Relaxed surfaces of ScNi4Ge2 (P42/mnm)

Miller indices refer to the conventional cell with roughly a = 7.1 Å, c = 3.7 Å. A slab's termination, or an adsorbate's site, needn't be the most stable one. Unless it was free, the lattice is the bulk crystal's, which may come from another functional.

A (110) slab (12 Ge, 24 Ni and 6 Sc atoms), relaxed in r2SCAN with the first 14 atoms held:
42
Lattice="3.7197 0 0 0 9.9644 0 0 0 28.5679" pbc="T T F"
Ni 0 2.82 12.432
Ni 0 7.144 12.432
Ni 1.86 1.279 13.316
Ge 0 4.982 13.329
Ni 1.86 8.686 13.316
Ge 0 0 13.96
Ni 1.86 3.704 13.974
Ni 1.86 6.261 13.974
Ni 0 2.162 14.857
Ni 0 7.802 14.857
Sc 1.86 0 16.136
Ge 1.86 2.807 16.136
Sc 0 4.982 16.136
Ge 1.86 7.158 16.136
Ni 0 2.305 7.739
Ni 0 7.659 7.739
Ge 0 0 8.074
Ge 0 4.982 8.365
Ni 1.86 3.666 8.569
Ni 1.86 6.298 8.569
Ni 1.86 1.238 9.013
Ni 1.86 8.727 9.013
Ni 0 2.967 9.97
Ni 0 6.998 9.97
Sc 1.86 4.982 11.026
Sc 0 0 11.052
Ge 1.86 2.165 11.157
Ge 1.86 7.799 11.157
Ni 0 2.19 17.446
Ni 0 7.774 17.446
Ge 0 0 18.264
Ni 1.86 3.679 18.337
Ni 1.86 6.285 18.337
Ge 0 4.982 18.883
Ni 1.86 1.286 18.974
Ni 1.86 8.678 18.974
Ni 0 2.853 19.967
Ni 0 7.111 19.967
Sc 1.86 4.982 20.823
Sc 0 0 21.002
Ge 1.86 2.132 21.187
Ge 1.86 7.832 21.187

A (211) slab (20 Ge, 40 Ni and 10 Sc atoms), relaxed in r2SCAN:
70
Lattice="7.9675 0 0 -3.4731 9.6398 0 0 0 26.1137" pbc="T T F"
Ge 4.045 1.846 7.471
Ni 1.752 9.489 7.645
Ge -0.073 1.494 7.729
Ni 2.976 7.171 8.013
Ni 1.91 2.657 8.081
Ge 0.735 7.541 8.286
Sc 4.331 4.57 8.357
Ni 1.473 5.295 8.359
Sc -1.249 9.54 8.403
Ni -0.315 3.665 8.487
Ni -0.941 6.02 8.602
Ge 5.104 7.267 8.78
Ni 5.9 1.801 8.919
Ni 3.838 9.294 8.99
Ni 3.534 1.977 9.859
Ge 2.219 3.921 10.018
Ni 1.338 9.357 9.993
Ge 6.188 3.676 10.27
Ni 0.157 4.972 10.52
Sc 2.663 6.762 10.488
Ni -0.255 7.502 10.551
Sc 0.462 1.906 10.709
Ni 5.733 5.947 10.675
Ni -2.637 8.449 10.862
Ge 2.763 0.131 11.08
Ni 4.145 4.038 11.319
Ge 3.254 9.439 11.306
Ni 5.452 1.77 11.426
Ni 1.766 4.243 12.287
Ni 3.063 2.048 12.398
Ge 0.538 6.262 12.403
Ge 4.484 5.952 12.618
Ni -1.539 7.264 12.809
Ni 1.461 0.132 13.003
Sc -1.226 4.16 13.057
Ni 4.055 8.188 13.111
Sc 1.021 8.98 13.057
Ni 7.054 1.056 13.305
Ge 1.031 2.368 13.495
Ge 4.978 2.057 13.71
Ni 2.453 6.272 13.715
Ni 3.749 4.077 13.826
Ni 0.063 6.549 14.687
Ni 1.371 4.281 14.794
Ge -1.212 8.52 14.808
Ge 2.752 8.189 15.034
Ni -3.288 9.51 15.251
Ni -0.218 2.372 15.439
Sc 5.054 6.414 15.405
Ni 5.77 0.817 15.562
Sc 2.852 1.557 15.625
Ni 5.359 3.348 15.594
Ge -0.672 4.643 15.844
Ge 3.296 4.398 16.095
Ni 0.705 8.603 16.12
Ni 1.982 6.343 16.255
Ni -1.795 8.665 17.124
Ni -0.385 6.519 17.194
Ge 0.411 1.052 17.334
Ni 6.457 2.3 17.512
Ni 5.831 4.655 17.627
Sc 3.291 8.419 17.711
Ge 4.781 0.779 17.828
Ni 4.043 3.025 17.754
Sc 1.184 3.75 17.756
Ni 3.606 5.663 18.033
Ni 2.54 1.148 18.1
Ge -2.379 6.826 18.384
Ni 0.29 8.47 18.469
Ge 1.471 6.473 18.642

A (221) slab (20 Ge, 40 Ni and 10 Sc atoms), relaxed in r2SCAN with the first 28 atoms held:
70
Lattice="9.9644 0 0 4.9822 8.9535 0 0 0 24.9867" pbc="T T F"
Ni 7.144 6.893 10.527
Ni 12.785 6.893 10.527
Ni 2.82 2.379 10.582
Ni 7.144 2.379 10.582
Sc 4.982 4.636 10.555
Ge 7.789 4.636 10.555
Ge 12.14 4.636 10.555
Ni 8.686 8.93 10.828
Ni 11.243 8.93 10.828
Ge 4.982 1.88 11.327
Sc 9.964 6.181 11.59
Ge 9.964 1.529 11.852
Ni 8.686 3.433 12.351
Ni 11.243 3.433 12.351
Ni 2.162 1.03 12.597
Ni 7.802 1.03 12.597
Sc 4.982 7.727 12.625
Ge 7.789 7.727 12.625
Ge 12.14 7.727 12.625
Ni 7.144 5.47 12.652
Ni 12.785 5.47 12.652
Ni 3.704 3.067 12.898
Ni 6.261 3.067 12.898
Ge 4.982 4.971 13.397
Sc 4.982 0.318 13.659
Ge 9.964 4.619 13.922
Ni 8.686 6.523 14.421
Ni 11.243 6.523 14.421
Ge 4.982 4.531 7.565
Sc 4.982 8.922 7.772
Ge 2.166 1.634 8.315
Ge 7.799 1.634 8.315
Ni 3.66 6.276 8.348
Ni 6.305 6.276 8.348
Ni 2.996 3.842 8.52
Ni 6.969 3.842 8.52
Sc 4.982 1.76 8.592
Ni 7.719 8.304 8.593
Ni 12.21 8.304 8.593
Ni 8.708 5.903 8.89
Ni 11.221 5.903 8.89
Ge 9.964 7.859 8.991
Sc 9.964 3.15 9.447
Ge 4.982 7.376 9.901
Ni 1.285 0.387 10.255
Ni 8.679 0.387 10.255
Ni 7.009 8.548 14.647
Ni 12.919 8.548 14.647
Sc 9.964 1.74 14.71
Ge 2.78 1.888 14.7
Ge 7.184 1.888 14.7
Ni 7.803 4.152 14.654
Ni 12.126 4.152 14.654
Ni 3.695 6.128 14.938
Ni 6.269 6.128 14.938
Sc 4.982 3.333 15.748
Ge 4.982 7.807 15.883
Ge 9.964 7.638 16.238
Ni 3.75 0.655 16.307
Ni 6.215 0.655 16.307
Sc 9.964 4.842 16.64
Ni 7.697 7.275 16.586
Ni 12.232 7.275 16.586
Ni 2.026 2.844 16.735
Ni 7.939 2.844 16.735
Ni 1.337 0.508 16.751
Ni 8.627 0.508 16.751
Ge 2.829 5.03 16.831
Ge 7.135 5.03 16.831
Ge 9.964 2.181 17.658

A (100) slab (16 Ge, 32 Ni and 8 Sc atoms), relaxed in r2SCAN:
56
Lattice="7.0459 0 0 0 7.4393 0 0 0 28.9918" pbc="T T F"
Sc 0.027 0 7.896
Ni 4.367 1.827 8.414
Ni 4.367 5.613 8.414
Ni 2.821 0 8.711
Ge 1.639 1.972 8.733
Ge 1.639 5.468 8.733
Ni 3.068 3.72 8.926
Ge 5.442 3.72 9.184
Ge 5.012 0 9.561
Ni 6.549 1.798 9.836
Ni 6.549 5.641 9.836
Ni 1.107 0 10.386
Ni 1.065 3.72 10.352
Sc 3.5 1.938 10.951
Sc 3.5 5.501 10.951
Ni 5.945 3.72 11.545
Ni 5.984 0 11.629
Ni 0.63 1.843 12.075
Ni 0.63 5.596 12.075
Ge 2.03 0 12.518
Ge 1.935 3.72 12.538
Ge 5.503 1.877 12.949
Ge 5.503 5.562 12.949
Ni 4.168 0 13.426
Ni 4.127 3.72 13.367
Ni 2.432 1.853 13.879
Ni 2.432 5.586 13.879
Sc 0.016 0 14.456
Sc 7.03 3.72 14.536
Ni 4.614 1.866 15.113
Ni 4.614 5.573 15.113
Ni 2.919 0 15.625
Ni 2.878 3.72 15.566
Ge 1.543 1.842 16.043
Ge 1.543 5.597 16.043
Ge 5.11 0 16.454
Ge 5.016 3.72 16.474
Ni 6.416 1.877 16.917
Ni 6.416 5.563 16.917
Ni 1.1 0 17.447
Ni 1.062 3.72 17.363
Sc 3.546 1.781 18.041
Sc 3.546 5.658 18.041
Ni 5.98 0 18.64
Ni 5.939 3.72 18.606
Ni 0.497 1.921 19.156
Ni 0.497 5.518 19.156
Ge 2.034 3.72 19.43
Ge 1.603 0 19.807
Ni 3.978 0 20.066
Ge 5.407 1.748 20.259
Ni 4.225 3.72 20.281
Ge 5.407 5.691 20.259
Ni 2.679 1.893 20.578
Ni 2.679 5.546 20.578
Sc 7.019 3.72 21.095

A (210) slab (32 Ge, 64 Ni and 16 Sc atoms), relaxed in r2SCAN:
112
Lattice="3.7197 0 0 0 31.5101 0 0 0 27.504" pbc="T T F"
Sc 1.86 29.626 7.826
Ni 1.86 23.402 7.903
Ge 0 24.729 8.02
Ni 1.86 7.48 8.051
Ge 0 8.8 8.087
Ni 0 11.475 8.213
Ni 0 27.597 8.204
Ge 1.86 1.044 8.328
Ge 1.86 16.792 8.397
Ni 1.86 25.971 8.453
Ni 1.86 9.99 8.648
Ni 0 22.314 8.853
Ni 0 6.457 8.999
Sc 0 3.056 9.123
Sc 0 18.859 9.066
Ge 0 13.571 9.187
Ni 0 0.082 9.317
Ge 1.86 20.989 9.303
Ge 1.86 5.163 9.438
Ni 0 15.901 9.37
Ni 1.86 12.139 9.779
Ge 0 29.289 9.755
Ni 1.86 27.885 9.89
Ni 0 26.079 10.119
Ni 0 10.199 10.172
Ni 1.86 14.537 10.424
Sc 1.86 23.703 10.39
Sc 1.86 7.846 10.588
Ni 1.86 30.344 10.611
Ni 1.86 1.28 10.696
Ni 1.86 17.027 10.724
Ni 0 21.15 10.992
Ni 0 5.378 11.164
Ni 1.86 19.505 11.327
Ni 1.86 3.728 11.451
Ge 1.86 10.545 11.514
Ge 1.86 26.274 11.576
Ge 0 2.289 11.749
Ge 0 18.078 11.692
Ni 0 15.728 11.83
Ni 0 31.464 11.929
Sc 0 12.668 11.998
Sc 0 28.314 12.345
Ni 0 9.469 12.516
Ge 0 22.944 12.502
Ni 0 25.273 12.521
Ge 0 7.127 12.739
Ge 1.86 14.683 12.775
Ni 1.86 21.544 12.751
Ni 1.86 5.74 12.924
Ge 1.86 30.41 12.953
Ni 0 19.865 13.145
Ni 0 4.045 13.279
Ni 1.86 23.949 13.6
Ni 1.86 8.193 13.684
Sc 1.86 17.33 13.731
Sc 1.86 1.576 13.773
Ni 1.86 10.713 13.82
Ni 1.86 26.467 13.904
Ni 0 14.861 14.225
Ni 0 30.551 14.359
Ni 1.86 13.166 14.58
Ge 1.86 20.006 14.551
Ge 1.86 4.223 14.729
Ge 0 11.779 14.765
Ni 1.86 28.872 14.753
Ni 0 9.437 14.988
Ni 0 25.143 14.983
Ge 0 27.472 15.002
Sc 0 22.102 15.159
Sc 0 6.238 15.506
Ni 0 18.952 15.575
Ni 0 3.179 15.674
Ge 0 0.828 15.812
Ge 0 16.617 15.755
Ge 1.86 24.143 15.928
Ge 1.86 8.361 15.99
Ni 1.86 15.178 16.053
Ni 1.86 30.911 16.177
Ni 0 13.528 16.34
Ni 0 29.266 16.512
Ni 1.86 1.879 16.78
Ni 1.86 17.626 16.808
Sc 1.86 11.06 16.916
Ni 1.86 20.072 16.893
Ni 1.86 4.37 17.08
Sc 1.86 26.713 17.114
Ni 0 8.708 17.332
Ni 0 24.337 17.385
Ni 1.86 22.531 17.614
Ni 1.86 6.767 17.725
Ge 0 21.127 17.749
Ni 0 3.005 18.134
Ge 1.86 13.743 18.066
Ni 0 18.824 18.187
Ge 1.86 29.427 18.201
Ge 0 5.335 18.317
Sc 0 0.047 18.438
Sc 0 15.851 18.381
Ni 0 12.449 18.505
Ni 0 28.102 18.651
Ni 1.86 8.916 18.856
Ge 1.86 2.114 19.107
Ni 1.86 24.445 19.051
Ge 1.86 17.862 19.176
Ni 0 7.431 19.291
Ni 0 22.819 19.3
Ge 0 10.106 19.417
Ni 1.86 11.426 19.453
Ge 0 25.688 19.484
Ni 1.86 27.014 19.601
Sc 1.86 20.79 19.678

A (101) slab (16 Ge, 32 Ni and 8 Sc atoms), relaxed in r2SCAN:
56
Lattice="7.0459 0 0 0 7.9675 0 0 0 28.0577" pbc="T T F"
Sc 3.579 6.161 7.815
Ge 1.956 4.014 8.153
Ge 1.511 0.001 8.345
Ni 3.789 0.659 8.443
Ni 6.758 3.472 8.64
Ni 4.216 3.226 8.757
Ni 5.893 7.261 8.872
Ni 0.936 5.889 9.28
Ni 2.078 2.094 9.395
Ge 5.69 1.522 9.516
Ge 5.35 5.134 9.623
Ni 2.985 4.619 10.252
Ni 0.553 0.391 10.384
Sc 3.751 7.543 10.696
Sc 0.113 3.511 11.02
Ni 4.138 2.494 11.161
Ni 6.44 6.43 11.287
Ge 1.611 5.822 11.601
Ge 2.047 1.668 11.696
Ni 5.899 0.932 12.046
Ni 4.67 4.874 12.029
Ni 2.457 3.81 12.643
Ni 1.075 7.784 12.728
Ge 5.448 2.959 13.126
Ge 5.079 6.965 13.087
Ni 0.621 2.192 13.512
Ni 2.913 6.16 13.528
Sc 0.011 5.232 13.982
Sc 3.534 1.203 14.076
Ni 6.436 0.275 14.53
Ni 4.144 4.243 14.546
Ge 1.925 3.477 14.932
Ge 1.556 7.438 14.971
Ni 4.598 6.619 15.33
Ni 5.98 2.626 15.414
Ni 1.147 1.561 16.029
Ni 2.376 5.504 16.011
Ge 5.57 4.767 16.362
Ge 5.134 0.614 16.456
Ni 2.917 0.005 16.77
Ni 0.615 3.942 16.897
Sc 3.636 2.925 17.038
Sc 0.229 6.86 17.362
Ni 4.076 6.044 17.674
Ni 6.508 1.816 17.806
Ge 1.827 1.302 18.434
Ge 2.167 4.914 18.541
Ni 5.601 4.341 18.663
Ni 4.459 0.547 18.778
Ni 2.37 7.142 19.186
Ni 0.693 3.209 19.301
Ni 3.235 2.964 19.418
Ni 0.266 5.777 19.615
Ge 5.033 6.435 19.713
Ge 5.479 2.422 19.905
Sc 0.057 0.274 20.243

A (310) slab (20 Ge, 40 Ni and 10 Sc atoms), relaxed in r2SCAN:
70
Lattice="3.7197 0 0 0 22.281 0 0 0 25.7582" pbc="T T F"
Ge 1.86 0.327 7.531
Ge 0 19.245 7.976
Ni 1.86 6.725 8.099
Ni 0 16.446 8.249
Ge 0 8.03 8.317
Ni 1.86 17.929 8.425
Ni 0 21.589 8.363
Sc 0 2.219 8.542
Sc 1.86 12.775 8.523
Ni 0 10.777 8.8
Ni 0 5.57 8.912
Ni 1.86 9.173 8.927
Ge 1.86 4.234 9.142
Ni 1.86 20.193 9.212
Ge 1.86 15.672 9.312
Ni 1.86 0.26 9.881
Ni 0 14.704 10.288
Ge 0 12.378 10.44
Ni 1.86 10.936 10.525
Sc 0 17.771 10.482
Ni 0 9.09 10.593
Sc 1.86 6.673 10.661
Ni 0 21.056 10.788
Ni 0 4.212 10.916
Ge 0 1.111 11.044
Ni 1.86 2.554 10.97
Ni 1.86 13.331 11.405
Ge 1.86 19.796 11.498
Ni 1.86 15.766 11.749
Ge 1.86 9.129 12.021
Ni 1.86 4.298 12.744
Ge 0 5.704 12.731
Ni 0 2.581 12.825
Ni 0 14.277 12.837
Sc 1.86 0 12.879
Ni 0 8.004 12.921
Sc 0 11.141 12.879
Ni 0 19.7 12.934
Ge 0 16.577 13.027
Ni 1.86 17.983 13.014
Ge 1.86 13.152 13.737
Ni 1.86 6.515 14.009
Ge 1.86 2.485 14.26
Ni 1.86 8.95 14.353
Ge 0 21.17 14.715
Ni 0 18.069 14.842
Ni 1.86 19.727 14.788
Ni 0 1.225 14.971
Sc 1.86 15.608 15.097
Ni 1.86 11.345 15.233
Ni 0 13.191 15.165
Sc 0 4.51 15.276
Ge 0 9.903 15.318
Ni 0 7.577 15.471
Ni 1.86 22.021 15.877
Ge 1.86 6.609 16.446
Ni 1.86 2.088 16.546
Ge 1.86 18.047 16.616
Ni 1.86 13.108 16.831
Ni 0 16.711 16.846
Ni 0 11.504 16.958
Sc 1.86 9.506 17.235
Sc 0 20.062 17.216
Ni 1.86 4.352 17.333
Ni 0 0.692 17.395
Ge 0 14.251 17.441
Ni 0 5.835 17.509
Ni 1.86 15.556 17.659
Ge 0 3.036 17.782
Ge 1.86 21.954 18.227

A (201) slab (16 Ge, 32 Ni and 8 Sc atoms), relaxed in r2SCAN:
56
Lattice="7.0459 0 0 0 10.2464 0 0 0 24.8274" pbc="T T F"
Ge 5.607 3.077 7.674
Ni 6.008 0.809 7.769
Ni 6.554 8.397 7.871
Ge 1.717 7.9 8.017
Sc 6.895 5.644 8.124
Ni 1.09 10.151 8.526
Ni 0.608 2.316 8.562
Ni 4.198 4.604 8.804
Ni 4.669 7.14 8.846
Ge 4.805 9.486 8.872
Ge 1.976 4.055 9.133
Sc 3.564 1.735 9.224
Ni 2.432 6.305 9.545
Ni 2.852 8.792 9.804
Ni 6.438 0.787 10.11
Ni 5.958 3.374 10.074
Ge 5.473 5.659 10.413
Sc 6.912 8.217 10.443
Ge 1.598 0.309 10.715
Ni 1.166 2.614 10.909
Ni 0.635 5.07 10.905
Ni 4.618 9.828 11.288
Ni 4.119 7.322 11.356
Ge 5.049 1.898 11.625
Sc 3.447 4.295 11.713
Ge 1.919 6.749 11.846
Ni 2.46 9.011 12.241
Ni 2.925 1.324 12.299
Ni 6.448 3.562 12.529
Ni 5.983 6.12 12.586
Ge 5.442 8.382 12.982
Sc 6.97 0.59 13.114
Ge 1.526 2.987 13.202
Ni 1.095 5.304 13.539
Ni 0.596 7.81 13.472
Ni 4.689 2.272 13.918
Ni 4.158 10.062 13.923
Ge 5.121 4.576 14.112
Sc 3.389 6.914 14.384
Ge 1.95 9.473 14.414
Ni 2.915 4.098 14.717
Ni 2.435 1.511 14.753
Ni 6.374 6.339 15.023
Ni 5.955 8.827 15.283
Sc 0.041 3.151 15.604
Ge 5.498 0.83 15.695
Ni 0.676 0.281 16.023
Ge 1.282 5.645 15.955
Ni 1.146 7.992 15.981
Ni 4.131 2.569 16.266
Ni 4.613 4.981 16.301
Sc 3.372 9.488 16.703
Ge 5.24 7.231 16.81
Ni 3.031 6.734 16.956
Ni 2.485 4.077 17.058
Ge 2.084 1.809 17.154

A (111) slab (32 Ge, 64 Ni and 16 Sc atoms), relaxed in r2SCAN:
112
Lattice="7.9675 0 0 -3.4731 15.5518 0 0 0 26.8224" pbc="T T F"
Sc 7.59 0.259 7.73
Ni 4.754 10.596 8.026
Ni 4.978 0.774 8.129
Ni 3.234 8.74 8.072
Ni 6.444 2.681 8.153
Ni 2.468 1.221 8.309
Ni 3.866 12.885 8.324
Ge 4.132 2.888 8.371
Ni 5.282 4.878 8.412
Ni 0.902 9.32 8.435
Ge 2.536 10.932 8.479
Ge 4.148 6.817 8.811
Ge -1.91 14.221 8.793
Ge 0.642 2.493 8.898
Ge -1.223 10.005 8.854
Ge -0.067 6.512 8.951
Ge 2.2 14.327 8.966
Sc 2.224 4.798 9.146
Sc 0.251 12.348 9.199
Ni -0.599 4.37 9.634
Ni 1.924 7.473 9.655
Ni -2.331 12.073 9.71
Ni 0.078 15.111 9.677
Ni 1.242 0.603 10.27
Ni 5.948 6.354 10.253
Ni -0.385 8.377 10.3
Sc 4.355 9.299 10.315
Ni 4.163 14.194 10.322
Sc 6.121 1.466 10.378
Ni 3.194 2.165 10.542
Ni 4.819 4.084 10.611
Ni 3.055 11.983 10.611
Ni 1.545 9.984 10.667
Ni 3.559 6.325 11.15
Ni 0.855 3.002 11.199
Ni -0.917 10.687 11.206
Ni 1.749 14.078 11.27
Ge 2.793 4.177 11.754
Ge 0.991 11.937 11.8
Ge 3.939 0.399 11.857
Ge 6.735 3.832 11.868
Ge 2.27 8.156 11.901
Ge 4.964 11.572 11.903
Sc -1.283 13.769 11.895
Sc 0.511 5.999 11.98
Ge 7.953 0.031 12.133
Ge 6.184 7.802 12.057
Ni 5.456 5.636 12.646
Ni 1.916 1.251 12.654
Ni 0.185 8.964 12.674
Ni 3.729 13.425 12.692
Ni 5.868 0.045 13.165
Ni -0.455 2.057 13.181
Ni 4.164 7.769 13.228
Ni 5.749 9.778 13.217
Sc 4.505 2.778 13.402
Sc 2.747 10.564 13.421
Ni 1.503 3.564 13.605
Ni 3.088 5.573 13.594
Ni -0.26 11.285 13.642
Ni 1.384 13.297 13.658
Ni -0.901 4.378 14.149
Ni 0.05 15.469 14.13
Ni 1.796 7.706 14.177
Ni -2.631 12.091 14.169
Ge -0.701 13.311 14.69
Ge 1.069 5.54 14.765
Sc -1.227 7.343 14.843
Ge 2.288 1.77 14.919
Ge 4.983 5.186 14.921
Sc -2.905 15.125 14.927
Ge 6.261 1.405 15.022
Ge 0.517 9.51 14.954
Ge 3.313 12.943 14.966
Ge 4.459 9.165 15.068
Ni 0.202 2.654 15.616
Ni -1.57 10.34 15.623
Ni 2.03 14.816 15.552
Ni 3.694 7.017 15.673
Ni 4.197 1.359 16.212
Ni 5.707 3.358 16.156
Ni 2.433 9.258 16.211
Ni 4.058 11.177 16.28
Sc 1.131 11.876 16.445
Sc 2.897 4.043 16.507
Ni -0.33 4.965 16.523
Ni -0.384 14.7 16.5
Ni 1.304 6.988 16.57
Ni -1.957 12.739 16.552
Ni 1.616 1.269 17.113
Ni 3.701 13.782 17.145
Ni 5.328 5.869 17.167
Ni -0.117 8.972 17.189
Sc 7.001 0.994 17.624
Sc 5.028 8.544 17.676
Ge -0.648 6.83 17.871
Ge -1.357 10.849 17.924
Ge 1.579 14.567 17.856
Ge 0.508 3.337 17.968
Ge 3.104 6.525 18.011
Ge -2.278 14.673 18.03
Ge 4.716 2.41 18.343
Ni 6.351 4.022 18.388
Ni 1.971 8.464 18.41
Ni 3.386 0.457 18.499
Ge 3.12 10.454 18.452
Ni 4.784 12.121 18.514
Ni 4.019 4.602 18.75
Ni 0.808 10.661 18.669
Ni 2.274 12.568 18.693
Ni 2.498 2.746 18.796
Sc -0.338 13.083 19.093

A (301) slab (24 Ge, 48 Ni and 12 Sc atoms), relaxed in r2SCAN:
84
Lattice="7.0459 0 0 0 13.1973 0 0 0 26.8153" pbc="T T F"
Ge 4.939 10.584 7.618
Ge 5.587 3.858 7.792
Sc 3.635 13.036 7.782
Ni 4.607 8.376 8.1
Ni 5.874 1.618 8.155
Ni 6.311 12.34 8.472
Ni 4.121 5.556 8.57
Ni 0.624 3.286 8.7
Ni 2.9 9.979 8.669
Ge 1.83 5.256 8.858
Ge 1.469 11.79 8.888
Ni 1.032 0.898 8.971
Ni 2.616 7.457 9.065
Sc 6.939 9.54 9.408
Sc 3.48 2.948 9.479
Ge 5.659 7.01 9.558
Ge 5.051 0.47 9.93
Ni 4.595 11.338 9.94
Ni 6.001 4.723 9.975
Ni 4.158 8.812 10.43
Ni 6.431 2.265 10.514
Ni 0.677 6.53 10.486
Ni 2.847 13.138 10.455
Ni 1.191 4.116 10.919
Ni 2.377 10.732 10.907
Ge 1.921 8.428 11.044
Ge 1.557 1.772 11.113
Sc 3.546 6.044 11.3
Sc 0.062 12.524 11.38
Ge 5.035 3.624 11.787
Ni 5.981 7.818 11.809
Ge 5.507 10.159 11.752
Ni 4.583 1.325 11.976
Ni 4.152 12.011 12.332
Ni 6.478 5.377 12.383
Ni 2.894 3.107 12.524
Ni 0.622 9.724 12.456
Ni 1.131 7.214 12.887
Ni 2.419 0.624 12.956
Ge 1.592 4.929 13.108
Ge 2.016 11.527 13.093
Sc 7.034 2.549 13.427
Sc 3.511 9.107 13.388
Ge 5.539 0.129 13.722
Ge 5.115 6.727 13.708
Ni 4.654 4.442 13.928
Ni 5.942 11.032 13.86
Ni 6.417 8.549 14.292
Ni 4.145 1.931 14.359
Ni 2.955 6.278 14.433
Ni 0.629 12.842 14.484
Ni 1.06 10.331 14.84
Ni 2.458 3.838 15.006
Ge 1.512 8.032 15.028
Ge 1.984 1.497 15.064
Sc 3.585 12.329 15.435
Sc 0.023 5.612 15.515
Ge 5.08 9.884 15.702
Ge 5.444 3.228 15.771
Ni 5.9 0.924 15.909
Ni 4.714 7.54 15.896
Ni 4.2 5.126 16.329
Ni 2.908 9.39 16.301
Ni 0.635 2.844 16.385
Ni 6.37 11.715 16.36
Ni 2.478 6.933 16.84
Ni 1.072 0.318 16.875
Ge 1.528 11.186 16.885
Ge 2.136 4.646 17.258
Sc 7.003 8.708 17.337
Sc 3.416 2.116 17.407
Ni 6.139 4.199 17.75
Ni 4.555 10.758 17.845
Ge 4.992 13.063 17.927
Ge 5.352 6.4 17.958
Ni 6.423 1.677 18.146
Ni 4.147 8.37 18.115
Ni 0.598 6.1 18.246
Ni 2.788 12.513 18.343
Ni 1.084 3.28 18.715
Ni 2.351 10.038 18.66
Ge 2.064 7.798 19.023
Sc 0.113 11.817 19.033
Ge 1.416 1.072 19.198
